Relaxed structures: amorphous Hf38La36Zr26 oxide

A learned potential made each cell by melting and quenching, and DFT then relaxed it at 0 K.

A cell of the glass, with its volume free (Hf13La12O62Zr9), relaxed in r2SCAN+rVV10:
96
Lattice="11.1936 0 0 0 11.1936 0 0 0 11.1936" pbc="T T T"
O 4.469 5.473 0.036
La 1.423 9.268 0.086
Hf 9.049 9.118 0.277
La 10.645 5.848 0.514
O 4.868 1.948 0.658
O 6.753 4.668 0.803
La 4.982 9.294 0.85
O 1.016 0.478 0.996
Zr 10.669 1.878 0.956
O 9.631 3.84 1.212
O 9.223 11.04 1.33
O 10.573 8.253 1.411
O 7.361 8.66 1.414
O 7.669 1.994 1.966
Zr 5.17 5.444 1.979
O 6.25 11.076 1.977
Zr 7.978 3.963 2.271
O 4.925 7.43 2.391
Hf 5.314 1.591 2.531
O 3.485 4.662 2.625
O 0.734 6.025 2.57
O 2.142 8.97 2.611
Zr 8.177 0.142 3.02
O 11.099 1.986 2.954
O 7.235 6.067 3.056
O 5.901 3.554 3.165
Zr 0.142 7.926 3.286
O 3.729 0.783 3.362
Hf 6.804 8.098 3.419
La 1.406 0.217 3.462
Zr 2.178 5.445 3.869
O 8.209 9.532 3.904
O 8.817 4.088 4.136
Hf 3.357 8.398 4.177
O 5.209 9.202 4.238
O 11.013 9.637 4.306
O 6.579 1.137 4.478
O 9.833 7.204 4.465
O 9.252 0.795 4.62
O 1.514 7.319 4.719
O 3.823 6.542 4.871
O 1.421 4.132 5.068
Hf 8.346 5.835 5.109
La 10.618 2.76 5.244
Hf 6.241 3.235 5.181
O 7.355 7.596 5.338
O 2.637 9.719 5.547
O 6.452 5.114 5.633
Hf 9.586 9.018 5.674
O 1.441 1.242 5.757
La 4.677 11.178 5.802
O 4.603 2.544 5.918
Hf 7.97 0.794 6.228
O 7.776 2.8 6.366
O 8.219 9.998 6.713
La 2.658 3.196 6.897
O 8.99 5.318 6.894
La 5.436 6.834 6.857
O 10.854 10.163 6.996
La 1.279 7.484 7.11
O 10.067 7.717 7.225
Hf 1.495 10.96 7.185
O 5.159 9.267 7.308
O 6.414 0.409 7.442
O 9.414 1.229 7.51
O 0.153 3.324 7.616
O 3.414 0.116 7.856
O 1.952 5.468 8.004
O 3.514 7.535 8.102
O 7.259 7.758 8.224
Hf 6.888 9.731 8.27
La 8.839 3.349 8.46
O 1.756 9.309 8.541
O 4.778 5.221 8.594
Hf 8.922 6.661 8.564
O 0.85 0.73 8.846
Hf 3.779 9.491 8.889
Zr 10.181 0.025 8.993
O 2.723 3.268 9.214
O 7.525 5.267 9.202
Zr 0.854 4.202 9.262
O 10.214 5.16 9.421
O 6.75 2.688 9.585
Hf 3.286 6.203 9.664
O 8.263 10.273 9.776
O 5.646 9.959 9.905
Zr 5.992 4.46 10.049
O 9.521 1.537 10.301
O 10.677 9.787 10.352
O 1.443 5.982 10.513
O 9.181 7.403 10.451
O 3.538 8.039 10.563
O 3.246 10.553 10.726
La 2.708 1.594 10.752
La 7.128 0.937 10.925
O 0.686 3.081 11.063

A cell of the glass, with its volume free (Hf13La12O62Zr9), relaxed in r2SCAN+rVV10:
96
Lattice="11.1356 0 0 0 11.1356 0 0 0 11.1356" pbc="T T T"
Hf 4.83 5.827 0.04
O 4.03 9.716 0.005
Zr 10.997 7.43 0.112
O 4.434 3.833 0.299
O 7.154 0.713 0.362
Hf 7.515 7.445 0.422
O 9.214 6.342 0.475
O 9.643 0.686 0.578
La 2.927 1.622 0.734
O 6.769 5.377 0.679
O 1.232 3.141 0.819
O 10.164 9.302 0.937
O 3.233 6.627 1.064
O 5.656 7.501 1.222
O 1.034 0.239 1.458
Hf 8.37 10.492 1.504
La 6.572 3.026 1.574
Hf 3.813 8.531 1.715
O 0.059 7.076 2.118
La 10.714 2.289 2.228
O 7.958 8.471 2.185
O 4.724 1.622 2.33
O 1.991 8.806 2.324
O 5.396 9.891 2.325
O 8.634 3.517 2.399
Zr 0.051 9.144 2.818
O 7.491 0.622 2.94
La 9.315 5.659 2.949
La 1.997 5.997 2.996
O 9.714 10.707 3.131
O 0.148 4.518 3.406
Hf 6.309 8.094 3.376
Zr 5.525 0.351 3.576
O 4.358 7.678 3.552
O 1.026 1.895 4.103
O 7.331 6.594 4.246
O 10.099 8.234 4.325
O 0.904 10.034 4.478
O 6.83 9.565 4.615
O 5.591 3.336 4.663
O 3.917 11.029 4.765
Zr 8.473 10.987 4.751
O 1.443 7.338 4.943
Zr 1.987 0.507 5.039
O 2.669 4.835 5.001
O 9.23 4.862 5.378
O 6.723 0.763 5.457
O 9.454 1.553 5.522
La 0.385 3.813 5.625
Hf 4.16 3.633 5.916
Zr 0.082 8.8 5.884
Hf 8.202 6.464 6.05
La 7.472 2.99 6.126
O 2.73 2.161 6.217
Zr 2.658 6.582 6.353
O 9.487 10.18 6.462
La 5.302 10.02 6.586
O 4.386 5.43 6.831
O 0.945 11.126 6.806
O 9.783 7.463 6.878
O 6.878 7.92 6.954
O 4.065 7.978 7.133
Hf 10.173 0.867 7.348
O 7.21 5.286 7.284
O 1.379 5.359 7.33
O 5.309 2.82 7.441
O 1.269 8.015 7.46
O 0.386 2.314 7.784
O 3.485 10.823 7.837
Zr 5.558 6.649 8.042
Zr 2.299 1.262 8.105
O 8.544 1.901 8.073
O 10.056 4.901 8.346
Hf 11.068 6.57 8.257
La 8.342 9.056 8.532
O 6.245 10.295 8.745
O 2.94 2.913 9.138
La 2.87 8.919 9.144
O 9.865 11.102 9.233
Hf 4.997 3.04 9.43
O 5.53 4.988 9.359
O 9.937 7.752 9.511
O 7.132 7.145 9.574
La 8.134 4.866 9.653
O 4.345 7.162 9.657
La 0.706 3.774 9.776
O 1.558 0.616 9.888
Hf 8.573 1.558 10.104
O 0.868 6.145 10.063
O 6.959 2.857 10.157
O 4.735 1.187 10.295
O 9.674 3.091 10.546
O 1.039 8.989 10.521
Hf 5.745 10.636 10.61
Hf 0.154 10.755 10.938
O 7.533 9.441 10.957

A cell of the glass, with its volume free (Hf14La14O67Zr9), relaxed in r2SCAN+rVV10:
104
Lattice="11.4022 0 0 0 11.4022 0 0 0 11.4022" pbc="T T T"
O 10.289 0.853 0.124
O 7.258 1.749 0.151
O 10.688 9.672 0.376
O 1.795 11.34 0.621
O 1.704 2.639 0.714
O 8.041 6.865 0.824
O 4.431 1.859 1.042
La 0.942 4.994 1.049
O 5.291 7.48 0.972
O 6.543 10.87 1.493
La 6.233 5.321 1.721
O 10.932 7.005 1.728
La 8.982 10.65 1.715
O 2.479 7.013 1.768
Hf 2.687 1.233 1.925
Zr 6.255 1.489 1.867
La 1.107 9.297 1.93
O 9.197 4.436 2.091
Zr 9.179 6.608 2.605
O 3.514 10.869 2.745
O 6.684 3.308 2.808
O 8.451 8.593 2.778
La 5.316 9.39 2.834
O 8.202 1.231 2.906
O 4.335 4.93 2.959
O 1.201 0.574 3.212
O 1.269 4.882 3.298
O 10.703 9.921 3.477
Hf 8.764 3.199 3.656
Hf 2.871 6.104 3.666
O 3.09 2.213 3.756
O 7.456 5.975 3.772
O 5.517 1 3.873
O 10.482 2.134 4.042
O 4.015 7.799 4.066
O 9.857 7.195 4.505
O 1.476 7.582 4.509
O 7.013 9.95 4.504
Zr 11.257 0.254 4.609
Zr 3.173 0.368 4.73
Hf 7.314 0.607 4.728
La 4.918 3.414 4.679
Hf 9.034 9.188 4.669
O 9.477 4.507 5.024
La 0.66 3.636 5.141
O 9.241 11.233 5.056
O 1.811 10.304 5.173
O 7.492 2.566 5.257
O 4.472 10.208 5.302
O 3.221 5.078 5.439
Hf 8.223 5.955 5.644
Zr 2.999 8.707 5.585
Hf 0.02 7.371 5.905
O 0.976 1.208 6.083
O 7.726 8.105 6.055
O 3.829 1.394 6.395
O 0.517 5.564 6.439
O 10.218 9.009 6.398
Hf 6.19 9.669 6.456
O 6.998 0.16 6.641
O 7.026 5.066 6.929
O 4.659 8.168 6.868
O 9.593 6.538 7.122
O 1.639 8.053 7.065
O 10.296 2.674 7.209
La 8.097 2.248 7.538
O 1.472 3.595 7.745
La 2.744 5.592 7.677
Hf 8.823 8.241 7.897
Hf 0.546 1.855 7.986
O 5.164 10.604 8.052
Hf 3.709 0.573 8.181
O 7.016 9.075 8.321
O 4.725 4.51 8.523
La 10.679 4.832 8.531
O 2.832 10.053 8.608
Hf 4.588 8.773 8.804
Zr 6.54 5.237 9.005
Zr 1.303 8.678 9.093
O 10.383 9.013 9.053
O 0.226 0.031 9.185
O 8.62 0.529 9.163
O 5.057 1.553 9.232
O 8.267 3.943 9.155
O 0.48 6.796 9.165
O 2.297 1.54 9.35
O 3.082 7.501 9.265
O 8.228 6.983 9.467
O 5.593 7.024 9.6
O 11.178 2.692 9.781
Hf 9.947 10.756 10.067
La 6.533 11.348 10.127
La 4.062 3.272 10.483
O 5.264 9.388 10.62
Hf 0.833 1.258 10.879
O 6.129 4.513 10.897
La 10.194 7.39 10.942
Zr 6.86 8.001 10.898
O 8.209 9.615 10.87
O 10.524 5.057 10.957
O 2.917 5.323 11.046
O 1.756 8.493 11.112
La 9.111 3.111 11.209
Zr 3.424 7.197 11.372

A cell of the glass, with its volume free (Hf13La12O62Zr9), relaxed in r2SCAN+rVV10:
96
Lattice="10.9542 0 0 0 10.9542 0 0 0 10.9542" pbc="T T T"
Hf 6.876 0.992 0.236
Zr 2.779 8.391 0.165
La 10.234 2.578 0.325
O 3.113 6.239 0.386
Hf 9.821 6.314 0.38
O 5.729 5.393 0.698
La 6.994 8.391 0.746
O 8.838 0.615 1.023
O 2.452 3.473 1.001
Hf 7.385 4.236 1.115
La 10.892 10.094 1.099
O 4.604 8.564 1.189
O 6.017 2.606 1.345
Hf 1.566 5.302 1.54
O 0.756 1.294 1.639
O 3.68 1.275 1.637
O 8.228 6.19 1.609
O 9.065 8.764 1.847
O 6.177 10.733 1.847
O 2.275 9.488 1.935
O 8.991 3.458 2.086
O 10.849 6.497 2.129
Zr 4.2 10.273 2.374
La 4.825 6.198 2.729
Zr 2.103 2.233 2.765
O 0.935 3.999 3.005
O 2.507 6.344 3.037
O 6.696 7.542 3.128
Hf 5.274 2.474 3.163
O 6.413 4.304 3.313
Zr 8.844 7.355 3.328
La 8.289 10.8 3.315
O 3.677 3.657 3.426
O 10.678 10.283 3.607
O 3.939 0.999 4.031
O 6.892 1.679 4.035
La 1.453 8.292 3.959
O 4.312 9.326 4.119
La 9.82 3.384 4.243
O 8.673 5.497 4.439
O 0.993 1.996 4.574
O 8.222 8.937 4.589
O 10.421 7.424 4.733
La 2.297 4.794 5.01
O 5.138 6.003 5.133
Hf 0.195 0.352 5.269
Hf 6.781 4.883 5.263
O 1.89 10.212 5.318
O 9.106 1.027 5.363
La 6.199 8.312 5.503
O 2.221 6.98 5.729
Hf 3.813 10.722 5.702
O 5.599 3.237 6.029
O 0.067 4.681 5.985
Zr 7.126 1.717 6.074
O 5.844 0.082 6.248
Zr 9.719 6.233 6.181
O 8.144 3.587 6.259
O 7.545 6.465 6.435
O 4.193 8.925 6.795
O 2.752 3.641 7.014
O 0.079 0.363 7.275
Zr 2.878 7.507 7.492
O 9.648 7.974 7.482
O 3.271 0.438 7.555
Hf 4.573 3.939 7.692
O 7.12 8.801 7.759
O 4.07 5.841 7.917
O 7.595 1.597 8.047
O 1.608 9.041 8.036
O 9.298 5.423 8.109
La 8.798 10.495 8.199
La 0.848 4.172 8.399
O 1.17 6.513 8.377
Hf 7.798 6.981 8.449
O 6.418 4.786 8.464
Hf 1.573 0.097 8.635
Zr 8.229 3.637 8.653
La 5.095 10.041 8.776
O 10.051 2.824 8.937
Hf 0.077 8.106 8.949
O 3.846 7.897 9.439
O 1.758 1.905 9.63
O 10.725 10.15 9.604
O 4.105 3.786 9.661
O 6.319 7.215 9.783
Zr 4.715 5.956 9.987
O 9.104 7.69 9.987
O 5.081 1.095 10.117
O 7.165 10.278 10.072
O 2.715 10.253 10.224
O 7.757 2.695 10.528
O 8.553 4.914 10.471
Hf 3.43 2.162 10.703
O 0.289 4.91 10.89
O 0.733 7.874 10.915

A cell of the glass, with its volume free (Hf13La12O62Zr9), relaxed in r2SCAN+rVV10:
96
Lattice="11.0214 0 0 0 11.0214 0 0 0 11.0214" pbc="T T T"
O 2.11 5.429 0.069
La 8.974 9.627 0.058
O 6.485 2.222 0.197
O 7.926 4.367 0.173
O 10.428 5.817 0.169
O 5.367 6.126 0.44
Hf 1.044 7.243 0.47
Zr 0.642 4.099 0.619
O 7.927 7.455 0.576
Hf 8.479 2.357 0.816
O 4.694 0.522 0.867
O 3.08 7.831 0.912
O 4.678 3.661 1.463
Hf 8.683 5.81 1.476
O 9.641 0.921 1.725
O 0.969 8.727 1.939
Zr 0.361 10.743 1.92
O 2.308 0.366 2.125
Hf 5.513 1.814 2.144
La 3.769 5.803 2.112
O 1.303 3.06 2.221
O 9.695 4.102 2.355
O 0.991 5.998 2.373
O 9.695 9.472 2.41
La 4.135 9.659 2.355
O 7.453 2.438 2.597
O 7.181 5.228 2.704
O 9.248 6.832 3.094
O 6.159 0.113 3.163
O 4.768 7.429 3.481
O 4.106 1.91 3.575
Zr 10.875 7.984 3.552
Hf 0.236 4.548 3.716
Hf 2.167 1.725 3.752
La 8.741 0.151 3.883
O 0.348 0.418 3.861
Hf 8.095 3.804 4.008
La 7.03 7.307 4.096
O 4.107 10.046 4.584
O 1.652 3.525 4.664
O 1.467 8.779 4.66
O 0.082 6.212 4.9
O 9.882 3.621 4.956
O 9.913 9.076 4.989
O 7.482 2.078 5.1
O 7.229 9.846 5.203
Zr 5.619 0.086 5.272
O 7.382 5.171 5.27
O 2.015 0.937 5.71
Zr 0.598 10.217 5.707
La 3.784 8.164 6.078
O 9.749 0.537 6.168
O 4.679 1.591 6.303
O 6.342 7.504 6.328
La 0.781 2.859 6.768
Hf 0.104 6.716 6.813
Hf 8.287 1.862 6.914
O 2.129 6.781 6.892
O 4.856 5.043 6.979
Zr 6.725 5.724 7.089
O 2.088 9.747 7.141
O 4.74 10.134 7.107
La 8.469 9.261 7.166
Hf 3.242 0.428 7.424
O 9.052 6.514 7.364
O 10.903 8.683 7.36
O 2.862 3.239 7.528
O 7.22 0.416 7.594
Hf 4.899 3.108 7.622
O 7.042 3.42 7.649
O 0.359 5.078 7.963
O 9.778 2.645 8.115
O 1.193 0.852 8.366
La 2.783 5.384 8.668
O 4.387 1.384 8.893
O 4.644 7.361 8.907
O 10.004 10.515 8.933
Zr 0.835 9.628 8.965
La 9.268 4.831 9.087
O 6.998 5.768 9.174
O 7.449 9.01 9.311
O 4.626 3.932 9.498
Zr 10.572 1.395 9.601
O 1.844 7.705 9.567
O 2.916 10.277 9.562
La 6.168 0.179 9.736
O 1.331 2.977 10.121
Hf 3.634 8.516 10.115
Zr 6.442 7.448 10.177
O 8.528 0.946 10.357
O 10.81 8.539 10.522
La 2.816 1.392 10.787
O 10.048 3.064 10.793
O 0.615 0.168 10.937
Hf 5.871 4.239 10.945
O 5.367 9.095 11.006

A cell of the glass, with its volume free (Hf13La12O62Zr9), relaxed in r2SCAN+rVV10:
96
Lattice="11.1947 0 0 0 11.1947 0 0 0 11.1947" pbc="T T T"
Zr 8.917 8.192 0.088
O 8.651 6.181 0.215
O 4.929 2.907 0.271
Hf 4.964 8.976 0.525
La 1.362 1.168 0.633
Zr 9.116 0.659 0.803
Zr 9.832 4.553 0.762
O 9.691 2.613 0.931
O 1.805 3.702 0.908
O 11.126 7.773 0.953
O 6.77 8.165 0.965
Zr 3.756 4.299 1.285
O 9.215 9.771 1.308
O 5.112 5.863 1.465
Zr 7.143 6.099 1.729
La 5.734 1.469 1.791
O 5.368 10.369 1.949
O 7.974 4.315 1.958
O 3.771 8.284 2.058
O 2.952 1.001 2.296
O 10.843 0.827 2.405
O 7.923 0.951 2.539
O 10.628 4.764 2.57
O 8.722 7.465 2.688
O 2.735 5.676 2.767
Hf 10.593 8.45 2.787
O 4.397 3.315 2.904
La 7.339 9.628 3.103
Hf 4.507 6.815 3.258
O 1.062 9.524 3.433
La 9.167 2.751 3.471
O 6.501 6.321 3.612
La 3.48 10.154 3.637
Hf 1.024 5.249 3.711
Hf 3.059 2.255 3.983
O 9.595 9.858 4.012
O 1.308 3.302 4.065
O 11.14 7.047 4.066
Hf 0.129 0.006 4.171
O 5.282 8.536 4.299
O 4.704 0.946 4.377
O 1.883 0.74 4.846
O 3.92 6.374 5.125
La 8.441 6.596 5.053
O 7.146 10.792 5.11
O 9.962 1.274 5.236
O 7.217 2.601 5.216
O 1.322 5.535 5.744
Zr 6.065 1.087 5.843
O 9.171 4.515 5.76
O 3.392 3.119 5.874
O 3.292 9.373 5.97
O 11.096 10.216 6.044
La 1.217 8.228 6.065
Hf 9.04 10.645 6.057
Hf 4.882 8.063 6.258
O 8.327 8.697 6.303
Zr 3.187 5.013 6.506
O 6.427 6.624 6.542
La 1.13 2.105 6.773
Hf 8.489 2.858 6.855
O 10.535 7.329 7.01
O 7.895 0.918 7.163
O 3.396 7.101 7.499
O 10.322 2.878 7.647
O 5.121 0.968 7.71
O 5.47 9.262 7.712
La 10.77 5.204 7.77
O 1.85 4.219 7.996
O 4.637 4.848 8.008
O 1.43 0.386 8.124
Hf 9.089 8.2 8.096
O 9.445 10.293 8.081
O 7.196 3.637 8.159
Zr 6.689 5.627 8.229
O 8.604 6.243 8.387
O 1.35 8.899 8.499
La 3.425 10.193 8.502
Hf 0.071 10.502 9.036
La 6.926 10.823 9.044
La 4.623 2.775 9.204
Hf 3.812 6.488 9.368
O 5.773 6.582 9.709
O 7.847 8.738 9.688
O 2.389 2.292 9.848
O 1.651 6.304 9.769
O 10.414 8.474 9.781
Hf 1.643 4.161 10.112
O 10.849 4.488 10.198
O 3.578 4.796 10.43
O 4.931 10.464 10.374
O 10.513 0.454 10.5
Zr 1.223 8.143 10.531
O 3.445 8.164 10.456
O 1.481 10.174 10.707
O 7.404 0.773 11.012
